Relaxed structures from a DFT study of the Sb vacancy at the intrinsic stacking fault on (111) in GaSb (F-43m)

They can include metastable forms and reference structures, such as a clean host or a free molecule. Learned potentials proposed many of the starting structures, and made any amorphous part.

A guest at one site (Ga96Sb95, charge +1), relaxed in r2SCAN:
191
Lattice="13.009 -7.5107 0 0 15.0215 0 0 0 28.3559" pbc="T T T"
Sb 6.506 -3.755 2.639
Sb 10.838 -3.753 2.63
Sb 0 0 2.634
Sb 4.338 -0.001 2.639
Sb 8.677 -0.001 2.642
Sb 2.168 3.757 2.639
Sb 6.508 3.757 2.64
Sb 10.844 3.757 2.638
Sb 0.001 7.512 2.639
Sb 4.338 7.515 2.642
Sb 8.675 7.513 2.638
Sb 2.169 11.263 2.63
Ga 8.675 -5.005 3.521
Ga 13.007 -5.005 3.512
Ga 6.508 -1.252 3.52
Ga 10.844 -1.253 3.522
Ga 4.338 2.505 3.516
Ga 8.677 2.505 3.52
Ga 2.17 6.262 3.52
Ga 6.508 6.263 3.52
Ga 10.843 6.26 3.519
Ga 0.003 10.015 3.521
Ga 4.337 10.017 3.522
Ga 2.169 13.767 3.512
Sb 8.675 -5.004 6.18
Sb 13.008 -5.004 6.171
Sb 6.509 -1.252 6.176
Sb 10.842 -1.252 6.18
Sb 4.341 2.506 6.174
Sb 8.681 2.506 6.177
Sb 2.17 6.263 6.176
Sb 6.51 6.265 6.177
Sb 10.845 6.261 6.176
Sb 0.004 10.015 6.18
Sb 4.337 10.015 6.18
Sb 2.17 13.767 6.171
Ga 2.17 1.253 7.038
Ga 6.511 1.253 7.049
Ga 4.341 5.012 7.05
Ga 10.844 -6.258 7.058
Ga 4.341 -2.501 7.055
Ga 8.675 -2.502 7.065
Ga 10.847 1.251 7.064
Ga 0.004 5.01 7.056
Ga 8.678 5.01 7.056
Ga 2.171 8.764 7.065
Ga 6.507 8.768 7.063
Ga 0.003 12.52 7.058
Sb 10.837 -6.253 9.718
Sb 4.34 -2.506 9.713
Sb 8.671 -2.5 9.724
Sb 10.849 1.247 9.722
Sb 2.171 1.253 9.702
Sb 6.519 1.259 9.705
Sb -0.001 5.011 9.713
Sb 4.35 5.016 9.705
Sb 8.682 5.013 9.71
Sb 2.17 8.759 9.724
Sb 6.504 8.772 9.722
Sb 0.004 12.512 9.718
Ga 6.504 -3.748 10.623
Ga 10.844 -3.75 10.602
Ga 0 0 10.586
Ga 4.349 0.006 10.57
Ga 8.678 0.003 10.61
Ga 2.179 3.763 10.57
Ga 6.515 3.762 10.586
Ga 10.843 3.751 10.602
Ga 0.006 7.506 10.623
Ga 4.342 7.514 10.61
Ga 8.67 7.515 10.602
Ga 2.174 11.265 10.602
Sb 6.491 -3.739 13.3
Sb 10.837 -3.739 13.276
Sb 4.419 -0.03 13.266
Sb 8.676 0.007 13.283
Sb 10.837 3.746 13.274
Sb 2.183 3.842 13.266
Sb 6.523 3.766 13.254
Sb 0.007 7.491 13.3
Sb 4.344 7.511 13.283
Sb 8.663 7.512 13.274
Sb 12.97 7.488 13.294
Sb 2.181 11.254 13.275
Ga 2.201 1.271 13.71
Ga 10.811 -6.236 14.156
Ga 8.665 -2.493 14.18
Ga 12.988 -2.518 14.239
Ga 10.849 1.242 14.179
Ga 6.541 1.296 14.204
Ga 4.393 5.017 14.204
Ga 8.681 5.012 14.173
Ga 2.174 8.751 14.18
Ga 6.5 8.775 14.179
Ga 0.005 12.48 14.156
Ga 4.313 12.507 14.238
Sb 10.801 -6.202 16.823
Sb 8.682 -2.5 16.843
Sb 10.86 1.18 16.842
Sb 8.708 5.028 16.837
Sb 2.176 8.769 16.844
Sb 6.452 8.815 16.842
Sb 0.029 12.455 16.823
Sb 4.259 -2.222 16.884
Sb 6.447 1.283 16.857
Sb 0.206 4.799 16.885
Sb 4.334 4.942 16.857
Ga 10.9 -3.7 17.74
Ga 6.433 -3.644 17.721
Ga 8.632 -0.002 17.735
Ga 3.963 0.52 17.668
Ga 2.434 3.171 17.669
Ga 10.84 3.705 17.74
Ga 6.552 3.783 17.718
Ga 0.06 7.393 17.721
Ga 4.315 7.477 17.735
Ga 8.629 7.536 17.739
Ga 2.245 11.29 17.74
Ga 12.648 7.302 17.88
Sb 4.307 0.056 20.321
Sb 2.202 3.703 20.321
Sb 10.839 -3.753 20.385
Sb 6.487 -3.739 20.37
Sb 0.012 0.007 20.449
Sb 8.667 0.007 20.381
Sb 6.493 3.749 20.378
Sb 10.841 3.739 20.386
Sb 0.005 7.488 20.37
Sb 4.34 7.503 20.381
Sb 8.659 7.519 20.386
Sb 2.169 11.264 20.385
Ga 6.479 -1.228 21.223
Ga 2.176 6.226 21.223
Ga 8.663 -4.994 21.259
Ga 2.213 -1.255 21.268
Ga 10.838 -1.251 21.267
Ga 0.02 2.544 21.269
Ga 4.333 2.502 21.326
Ga 8.657 2.508 21.272
Ga 6.501 6.243 21.271
Ga 10.812 6.242 21.271
Ga 0.007 9.999 21.259
Ga 4.336 10.012 21.267
Sb 8.666 -5 23.913
Sb 2.17 -1.248 23.92
Sb 6.483 -1.24 23.891
Sb 10.836 -1.249 23.918
Sb 0.004 2.503 23.92
Sb 8.673 2.502 23.924
Sb 2.168 6.235 23.891
Sb 6.503 6.26 23.924
Sb 10.836 6.256 23.925
Sb 0.002 10.005 23.913
Sb 4.336 10.01 23.918
Sb 4.347 2.51 23.96
Ga 10.838 -6.254 24.793
Ga 8.657 -2.492 24.784
Ga 13.007 -2.503 24.8
Ga 6.511 1.248 24.817
Ga 2.173 1.255 24.811
Ga 10.842 1.252 24.804
Ga 4.336 5.015 24.817
Ga 8.666 5.003 24.807
Ga 2.17 8.744 24.784
Ga 6.505 8.763 24.804
Ga 0.003 12.513 24.793
Ga 4.336 12.516 24.8
Sb 10.839 -6.258 27.449
Sb 8.665 -2.499 27.444
Sb 2.169 8.754 27.444
Sb -0.001 12.516 27.449
Sb 4.337 -2.504 27.454
Sb 6.509 1.249 27.467
Sb 2.167 1.251 27.462
Sb 10.842 1.252 27.458
Sb -0.001 5.008 27.454
Sb 4.336 5.013 27.467
Sb 8.674 5.008 27.461
Sb 6.505 8.764 27.458
Ga 6.505 -3.754 28.338
Ga 10.836 -3.752 28.327
Ga 4.337 -0.001 28.34
Ga 8.677 -0.001 28.344
Ga 2.167 3.757 28.34
Ga 6.505 3.756 28.341
Ga 10.843 3.755 28.339
Ga 0.001 7.511 28.338
Ga 4.337 7.515 28.344
Ga 8.673 7.513 28.339
Ga 13.007 7.51 28.335
Ga 2.168 11.26 28.327

A guest at one site (Ga96Sb95, charge +1), relaxed in r2SCAN:
191
Lattice="13.009 -7.5107 0 0 15.0215 0 0 0 28.3559" pbc="T T T"
Sb 10.825 -3.746 2.64
Sb 4.336 0 2.622
Sb 8.674 0.004 2.634
Sb 13.003 0.014 2.649
Sb 2.162 3.768 2.631
Sb 6.508 3.762 2.638
Sb 10.835 3.759 2.64
Sb 4.33 7.514 2.64
Sb 8.657 7.509 2.649
Sb 12.994 7.51 2.631
Sb 2.164 11.26 2.638
Sb 6.502 11.262 2.634
Ga 13.003 -5.003 3.488
Ga 6.506 -1.252 3.497
Ga 2.164 -1.247 3.485
Ga 10.84 -1.244 3.531
Ga 4.331 2.506 3.484
Ga 8.671 2.503 3.526
Ga 13.001 2.519 3.541
Ga 2.162 6.27 3.525
Ga 6.487 6.259 3.542
Ga 10.828 6.259 3.525
Ga 4.336 10.017 3.526
Ga 8.666 10.011 3.531
Sb 12.939 -4.967 6.171
Sb 6.519 -1.26 6.152
Sb 10.838 -1.243 6.189
Sb 4.379 2.541 6.17
Sb 8.674 2.511 6.185
Sb 13.003 2.526 6.203
Sb 2.163 6.263 6.181
Sb 6.481 6.251 6.204
Sb 10.833 6.26 6.18
Sb 4.33 10.008 6.184
Sb 8.662 10.011 6.19
Sb 2.157 13.711 6.17
Ga 2.153 1.26 6.62
Ga 4.368 -2.503 7.042
Ga 6.52 1.224 7.043
Ga 8.676 -2.506 7.066
Ga 10.842 1.26 7.08
Ga -0.001 5.041 7.098
Ga 4.31 5.026 7.134
Ga 8.664 5.017 7.071
Ga 12.979 5.021 7.133
Ga 10.811 8.747 7.098
Ga 2.156 8.766 7.071
Ga 6.498 8.757 7.08
Sb 10.906 -6.236 9.738
Sb 8.634 -2.482 9.713
Sb 6.536 1.301 9.7
Sb 10.895 1.3 9.73
Sb 0.011 4.94 9.738
Sb 8.667 5.011 9.719
Sb 6.485 8.695 9.73
Sb 2.164 8.766 9.719
Sb 4.308 12.468 9.698
Sb 4.132 4.801 9.769
Sb 0.076 12.798 9.767
Ga 10.793 -3.729 10.575
Ga 8.711 0.023 10.621
Ga 0.376 0.514 10.564
Ga 1.911 3.177 10.568
Ga 6.451 3.804 10.611
Ga 10.912 3.866 10.606
Ga 4.276 7.394 10.608
Ga 0.027 7.473 10.621
Ga 8.717 7.507 10.619
Ga 6.5 11.222 10.622
Ga 2.099 11.289 10.61
Ga 4.675 -0.195 10.774
Sb 0.022 0.039 13.221
Sb 2.146 3.716 13.224
Sb 10.823 -3.746 13.252
Sb 8.679 0.005 13.283
Sb 6.511 3.761 13.275
Sb 10.856 3.772 13.271
Sb 0.007 7.491 13.28
Sb 4.33 7.49 13.272
Sb 8.692 7.513 13.28
Sb 2.166 11.257 13.275
Sb 6.502 11.258 13.284
Sb 4.314 0.013 13.354
Ga 4.321 4.981 14.146
Ga 0.014 12.545 14.145
Ga 10.861 -6.241 14.158
Ga 8.67 -2.503 14.175
Ga 13.001 -2.533 14.159
Ga 6.522 1.267 14.181
Ga 10.856 1.258 14.162
Ga 8.683 5.012 14.171
Ga 6.506 8.745 14.162
Ga 2.168 8.75 14.171
Ga 4.331 12.494 14.181
Ga 2.107 1.286 14.256
Sb 10.85 -6.255 16.829
Sb 8.674 -2.504 16.84
Sb 6.512 1.253 16.846
Sb 10.849 1.255 16.831
Sb 0.002 4.998 16.829
Sb 4.324 4.996 16.82
Sb 8.673 5.006 16.836
Sb 2.17 8.764 16.836
Sb 6.507 8.755 16.831
Sb 0.004 12.535 16.82
Sb 4.339 12.511 16.846
Sb 2.181 1.245 16.896
Ga 13.005 -7.509 17.742
Ga 10.844 -3.756 17.726
Ga 4.357 -0.011 17.745
Ga 8.684 0.001 17.724
Ga 2.166 3.76 17.742
Ga 6.499 3.761 17.721
Ga 10.849 3.761 17.715
Ga 0.005 7.505 17.717
Ga 4.336 7.503 17.715
Ga 8.681 7.511 17.717
Ga 2.161 11.27 17.721
Ga 6.51 11.258 17.724
Sb 10.839 -3.754 20.377
Sb 4.342 -0.004 20.392
Sb 8.675 0.001 20.377
Sb 2.166 3.759 20.391
Sb 6.503 3.758 20.374
Sb 10.844 3.758 20.37
Sb 0.001 7.508 20.372
Sb 4.336 7.507 20.37
Sb 8.675 7.511 20.372
Sb 13.005 7.511 20.39
Sb 2.165 11.266 20.374
Sb 6.505 11.263 20.377
Ga 8.674 -5.009 21.259
Ga 13.005 -5.005 21.265
Ga 6.512 -1.256 21.264
Ga 10.843 -1.251 21.259
Ga 4.338 2.506 21.261
Ga 8.674 2.507 21.252
Ga 2.168 6.264 21.264
Ga 6.506 6.261 21.255
Ga 10.837 6.257 21.264
Ga -0.001 10.012 21.255
Ga 4.335 10.012 21.252
Ga 2.167 13.768 21.261
Sb 8.67 -5.007 23.915
Sb 13.004 -5.004 23.921
Sb 2.166 -1.252 23.916
Sb 6.506 -1.253 23.918
Sb 10.839 -1.25 23.915
Sb 4.336 2.505 23.916
Sb 8.673 2.507 23.91
Sb 13.007 2.503 23.912
Sb 2.166 6.262 23.92
Sb 6.504 6.26 23.912
Sb 10.837 6.259 23.919
Sb 4.334 10.013 23.91
Ga 8.674 -2.504 24.799
Ga 13.007 -2.499 24.801
Ga 2.166 1.254 24.793
Ga 6.506 1.254 24.793
Ga 10.84 1.254 24.795
Ga 4.336 5.01 24.796
Ga 8.669 5.008 24.799
Ga 13.007 5.007 24.795
Ga 2.166 8.766 24.799
Ga 6.502 8.763 24.795
Ga 10.836 8.763 24.801
Ga 4.336 12.516 24.793
Sb 2.163 1.255 27.449
Sb 8.669 -2.502 27.455
Sb 13.003 -2.496 27.459
Sb 6.505 1.254 27.451
Sb 10.839 1.256 27.452
Sb 4.334 5.011 27.453
Sb 8.669 5.01 27.457
Sb 13.004 5.007 27.453
Sb 2.164 8.764 27.457
Sb 6.5 8.763 27.452
Sb 10.831 8.764 27.459
Sb 4.334 12.516 27.45
Ga 13.004 -7.509 28.327
Ga 10.838 -3.753 28.336
Ga 4.333 0.002 28.319
Ga 8.673 0.003 28.333
Ga 13.005 0.008 28.344
Ga 2.165 3.759 28.327
Ga 6.5 3.757 28.333
Ga 10.837 3.757 28.338
Ga 4.334 7.514 28.338
Ga 8.664 7.511 28.345
Ga 2.165 11.27 28.333
Ga 6.502 11.265 28.333

A guest at one site (Ga96Sb95, charge +1), relaxed in r2SCAN:
191
Lattice="13.009 -7.5107 0 0 15.0215 0 0 0 28.3559" pbc="T T T"
Ga 0.299 -0.173 0.561
Sb 6.489 -3.745 2.617
Sb 10.779 -3.723 2.61
Sb 4.256 -0.008 2.593
Sb 8.624 0.004 2.622
Sb 12.994 0.012 2.623
Sb 10.848 3.695 2.601
Sb 2.225 3.78 2.601
Sb 6.488 3.764 2.622
Sb 8.612 7.549 2.61
Sb 4.308 7.555 2.622
Sb 2.137 11.343 2.593
Ga 1.762 -1.014 3
Ga 6.437 -1.249 3.515
Ga 10.81 -1.202 3.536
Ga 4.35 2.468 3.525
Ga 8.634 2.502 3.534
Ga 2.15 6.296 3.534
Ga 6.445 6.261 3.536
Ga 0.039 10.023 3.525
Ga 4.301 10.074 3.516
Ga 8.638 -4.986 3.562
Ga 13.007 -4.564 3.672
Ga 10.453 6.039 3.673
Sb 2.045 -1.18 5.854
Sb 8.62 -4.976 6.198
Sb 12.989 -5.002 6.24
Sb 6.453 -1.229 6.161
Sb 10.801 -1.227 6.183
Sb 4.31 2.516 6.173
Sb 8.647 2.514 6.184
Sb 12.987 2.521 6.173
Sb 2.147 6.278 6.183
Sb 6.463 6.282 6.183
Sb 10.826 6.274 6.241
Sb 4.292 10.048 6.161
Ga 4.212 -2.43 6.933
Ga 2.166 1.201 7.025
Ga 0.044 12.547 7.025
Ga 10.777 -6.221 7.075
Ga 8.625 -2.468 7.071
Ga 12.977 -2.452 7.078
Ga 6.472 1.266 7.066
Ga 10.823 1.278 7.072
Ga 4.305 5.012 7.073
Ga 8.612 5.01 7.079
Ga 2.141 8.786 7.066
Ga 6.452 8.788 7.071
Sb 4.275 -2.468 9.625
Sb 10.823 -6.248 9.723
Sb 8.643 -2.485 9.717
Sb 12.985 -2.491 9.727
Sb 2.15 1.248 9.685
Sb 6.483 1.26 9.717
Sb 10.823 1.265 9.72
Sb 4.315 5.016 9.72
Sb 8.65 5.021 9.727
Sb 13.003 5.026 9.685
Sb 2.15 8.777 9.716
Sb 6.474 8.779 9.717
Ga 12.999 -7.504 10.6
Ga 6.45 -3.723 10.561
Ga 10.813 -3.742 10.607
Ga 4.313 0.003 10.596
Ga 8.654 0.017 10.612
Ga 12.995 0.019 10.61
Ga 2.149 3.752 10.591
Ga 6.481 3.76 10.61
Ga 10.835 3.775 10.591
Ga 4.313 7.52 10.612
Ga 8.648 7.53 10.607
Ga 2.155 11.286 10.596
Sb 6.482 -3.743 13.243
Sb 13.001 -7.506 13.269
Sb 10.829 -3.75 13.275
Sb 4.326 -0.002 13.267
Sb 8.665 0.007 13.278
Sb 13.001 0.004 13.277
Sb 2.157 3.753 13.264
Sb 6.497 3.759 13.277
Sb 10.837 3.766 13.264
Sb 4.326 7.513 13.278
Sb 8.661 7.518 13.275
Sb 2.164 11.275 13.267
Ga 10.833 -6.256 14.164
Ga 4.329 -2.501 14.176
Ga 8.654 -2.503 14.157
Ga 13.001 -2.503 14.169
Ga 2.161 1.251 14.164
Ga 6.493 1.253 14.164
Ga 10.835 1.261 14.165
Ga 4.324 5.006 14.165
Ga 8.667 5.011 14.169
Ga 13.005 5.011 14.164
Ga 2.16 8.77 14.164
Ga 6.493 8.776 14.157
Sb 10.848 -6.262 16.834
Sb 4.351 -2.511 16.848
Sb 8.677 -2.509 16.83
Sb 2.175 1.246 16.833
Sb 6.509 1.248 16.833
Sb 10.847 1.254 16.835
Sb 0.006 5.006 16.841
Sb 4.339 5.003 16.835
Sb 8.678 5.005 16.841
Sb 2.174 8.763 16.833
Sb 6.512 8.763 16.83
Sb 0.01 12.516 16.833
Ga 6.524 -3.765 17.743
Ga 10.847 -3.76 17.725
Ga 0.009 -0.003 17.724
Ga 4.345 -0.004 17.727
Ga 8.681 -0.004 17.717
Ga 2.174 3.747 17.727
Ga 6.508 3.75 17.726
Ga 10.853 3.758 17.727
Ga 0.008 7.514 17.726
Ga 4.345 7.509 17.717
Ga 8.682 7.511 17.725
Ga 2.178 11.264 17.727
Sb 6.545 -3.778 20.404
Sb 10.86 -3.767 20.384
Sb 0.018 -0.01 20.38
Sb 4.356 -0.013 20.382
Sb 8.691 -0.01 20.371
Sb 2.183 3.738 20.383
Sb 6.515 3.742 20.383
Sb 10.863 3.752 20.383
Sb 0.018 7.509 20.383
Sb 4.354 7.501 20.371
Sb 8.692 7.501 20.384
Sb 2.19 11.256 20.382
Ga 8.695 2.496 21.249
Ga 2.187 6.246 21.249
Ga 8.721 -5.034 21.313
Ga 2.187 -1.262 21.262
Ga 6.529 -1.267 21.259
Ga 10.86 -1.259 21.256
Ga 0.015 2.488 21.273
Ga 4.348 2.486 21.278
Ga 6.522 6.248 21.256
Ga 10.863 6.255 21.273
Ga 0.022 10.015 21.278
Ga 4.363 10.003 21.259
Sb 2.2 -1.27 23.923
Sb 6.537 -1.275 23.915
Sb 10.868 -1.266 23.912
Sb 0.026 2.481 23.942
Sb 4.352 2.475 23.942
Sb 8.705 2.492 23.903
Sb 2.194 6.237 23.903
Sb 6.531 6.244 23.912
Sb 10.874 6.248 23.942
Sb 0.033 10.016 23.942
Sb 4.374 9.998 23.915
Sb 8.757 -5.055 23.992
Ga 4.37 -2.522 24.804
Ga 8.707 -2.527 24.799
Ga 2.176 1.217 24.835
Ga 6.545 1.234 24.779
Ga 10.871 1.239 24.789
Ga 0.027 4.993 24.794
Ga 4.364 4.99 24.789
Ga 8.699 4.992 24.794
Ga 2.204 8.738 24.779
Ga 6.544 8.746 24.798
Ga 0.035 12.531 24.836
Ga 10.941 -6.316 24.949
Sb 6.576 1.232 27.428
Sb 10.883 1.238 27.446
Sb 4.368 4.979 27.447
Sb 2.221 8.711 27.428
Sb 4.35 -2.511 27.456
Sb 8.714 -2.541 27.454
Sb 2.183 1.191 27.517
Sb 0.021 4.989 27.451
Sb 8.697 4.998 27.451
Sb 6.559 8.747 27.454
Sb 0.059 12.534 27.517
Sb 11.08 -6.397 27.674
Ga 6.521 -3.764 28.314
Ga 10.883 -3.827 28.306
Ga 4.413 0.016 28.311
Ga 8.726 -0.028 28.324
Ga 2.189 3.722 28.292
Ga 6.537 3.73 28.321
Ga 10.879 3.755 28.292
Ga 0.04 7.495 28.321
Ga 4.388 7.48 28.324
Ga 8.757 7.51 28.306
Ga 2.193 11.193 28.311

A guest at one site (Ga96Sb95, charge +1), relaxed in r2SCAN:
191
Lattice="13.009 -7.5107 0 0 15.0215 0 0 0 28.3559" pbc="T T T"
Ga 10.807 -3.735 0.022
Ga 2.167 4.198 0.133
Ga 12.621 7.29 0.134
Sb 4.212 0.073 2.312
Sb 6.46 -3.722 2.621
Sb 8.622 0.023 2.621
Sb 12.97 0.025 2.643
Sb 6.48 3.767 2.634
Sb 10.816 3.765 2.643
Sb 4.316 7.529 2.643
Sb 8.632 7.533 2.643
Sb 2.146 11.283 2.633
Sb 12.995 -7.496 2.701
Sb 10.789 -3.725 2.658
Sb 2.149 3.759 2.7
Ga 6.378 -1.178 3.391
Ga 12.946 -4.97 3.537
Ga 2.213 -1.223 3.485
Ga 10.793 -1.217 3.531
Ga 4.335 2.452 3.485
Ga 8.642 2.517 3.527
Ga 12.991 2.529 3.533
Ga 2.137 6.31 3.538
Ga 6.474 6.264 3.534
Ga 10.781 6.261 3.539
Ga 4.31 10.036 3.527
Ga 8.62 10.039 3.531
Sb 2.163 -1.234 6.147
Sb 6.443 -1.216 6.085
Sb 4.319 2.499 6.147
Sb 8.642 -4.991 6.179
Sb 12.992 -4.997 6.187
Sb 10.811 -1.233 6.18
Sb 8.653 2.511 6.179
Sb 12.992 2.516 6.183
Sb 2.146 6.271 6.188
Sb 6.485 6.268 6.184
Sb 10.819 6.272 6.189
Sb 4.32 10.028 6.179
Ga 8.617 -2.471 7.018
Ga 4.318 5.003 7.048
Ga 13.005 5.026 7.048
Ga 10.816 -6.241 7.064
Ga 4.324 -2.485 7.053
Ga 12.981 -2.49 7.065
Ga 2.159 1.258 7.058
Ga 6.483 1.254 7.053
Ga 10.823 1.268 7.072
Ga 8.651 5.011 7.068
Ga 2.154 8.78 7.068
Ga 6.482 8.772 7.072
Sb 10.829 -6.253 9.716
Sb 4.332 -2.496 9.708
Sb 8.648 -2.489 9.684
Sb 12.997 -2.497 9.716
Sb 2.161 1.256 9.711
Sb 6.495 1.252 9.708
Sb 10.832 1.257 9.723
Sb 4.326 5.005 9.705
Sb 8.665 5.011 9.72
Sb 13.006 5.017 9.705
Sb 2.161 8.767 9.719
Sb 6.495 8.767 9.723
Ga 13.003 -7.504 10.602
Ga 6.499 -3.747 10.606
Ga 10.821 -3.743 10.587
Ga 4.331 0.004 10.605
Ga 8.663 0.001 10.606
Ga 13.003 0.005 10.609
Ga 2.16 3.758 10.602
Ga 6.496 3.754 10.599
Ga 10.84 3.763 10.604
Ga 4.33 7.509 10.605
Ga 8.666 7.514 10.609
Ga 2.165 11.275 10.599
Sb 6.514 -3.755 13.279
Sb 10.841 -3.756 13.263
Sb 0.003 -0.001 13.273
Sb 4.34 -0.003 13.275
Sb 8.676 -0.009 13.279
Sb 6.508 3.75 13.271
Sb 2.17 3.751 13.273
Sb 10.848 3.756 13.276
Sb 0.006 7.507 13.28
Sb 4.338 7.503 13.276
Sb 8.678 7.507 13.28
Sb 2.174 11.265 13.271
Ga 10.847 -6.258 14.168
Ga 4.342 -2.508 14.168
Ga 8.686 -2.513 14.185
Ga 2.172 1.248 14.166
Ga 6.509 1.246 14.168
Ga 10.844 1.248 14.163
Ga 0.001 4.999 14.168
Ga 4.339 4.997 14.17
Ga 8.674 5 14.17
Ga 2.173 8.762 14.17
Ga 6.508 8.758 14.163
Ga 0.009 12.518 14.169
Sb 10.863 -6.268 16.843
Sb 4.36 -2.513 16.839
Sb 2.187 1.242 16.839
Sb 6.525 1.238 16.84
Sb 10.859 1.243 16.832
Sb 0.02 4.995 16.843
Sb 4.351 4.99 16.842
Sb 8.684 4.993 16.842
Sb 2.187 8.761 16.842
Sb 6.522 8.753 16.832
Sb 0.024 12.515 16.842
Sb 8.715 -2.527 16.862
Ga 6.532 -3.766 17.723
Ga 0.024 -0.003 17.737
Ga 4.356 -0.01 17.726
Ga 8.698 -0.015 17.723
Ga 2.184 3.739 17.737
Ga 6.517 3.737 17.74
Ga 10.864 3.748 17.713
Ga 0.021 7.503 17.719
Ga 4.356 7.497 17.714
Ga 8.691 7.5 17.719
Ga 2.192 11.268 17.74
Ga 10.89 -3.782 17.776
Sb 6.542 -3.772 20.376
Sb 0.034 -0.011 20.402
Sb 4.369 -0.019 20.384
Sb 8.705 -0.024 20.376
Sb 2.195 3.732 20.402
Sb 6.521 3.726 20.402
Sb 10.874 3.744 20.365
Sb 0.028 7.495 20.373
Sb 4.363 7.488 20.365
Sb 8.7 7.495 20.373
Sb 2.202 11.266 20.402
Sb 10.925 -3.803 20.452
Ga 8.713 2.485 21.239
Ga 6.533 6.241 21.249
Ga 0.031 10 21.249
Ga 4.373 9.989 21.239
Ga 8.712 -5.024 21.258
Ga 6.538 -1.271 21.265
Ga 10.876 -1.276 21.258
Ga 2.203 -1.241 21.296
Ga 4.345 2.469 21.295
Ga 2.196 6.244 21.255
Ga 10.868 6.244 21.255
Ga 0.1 2.446 21.409
Sb 8.728 -5.024 23.914
Sb 6.519 -1.26 23.917
Sb 10.883 -1.29 23.914
Sb 8.744 2.484 23.888
Sb 2.189 6.241 23.912
Sb 6.537 6.23 23.907
Sb 10.866 6.249 23.912
Sb 0.043 10 23.906
Sb 4.389 9.962 23.889
Sb 2.228 -1.237 23.977
Sb 4.353 2.443 23.976
Sb 0.238 2.366 24.134
Ga 10.925 -6.26 24.767
Ga 8.69 -2.513 24.775
Ga 10.895 1.224 24.784
Ga 6.581 1.268 24.772
Ga 0.043 4.935 24.767
Ga 4.358 4.973 24.753
Ga 8.706 4.981 24.781
Ga 2.208 8.747 24.782
Ga 6.557 8.732 24.784
Ga 4.362 12.444 24.772
Ga 0.039 12.517 24.752
Ga 2.468 1.078 25.374
Sb 10.781 -6.222 27.427
Sb 8.658 -2.494 27.433
Sb 12.948 -2.471 27.427
Sb 4.305 -2.426 27.41
Sb 6.424 1.243 27.41
Sb 10.792 1.255 27.437
Sb 4.394 5.032 27.418
Sb 8.656 5.015 27.439
Sb 2.153 8.774 27.439
Sb 6.477 8.806 27.438
Sb 0.008 12.457 27.418
Ga 3.927 0.24 27.812
Ga 6.469 -3.696 28.332
Ga 8.606 0.003 28.331
Ga 6.519 3.719 28.342
Ga 4.319 7.547 28.35
Ga 2.208 11.275 28.341
Ga 12.979 0.049 28.352
Ga 10.802 3.753 28.35
Ga 8.613 7.513 28.352
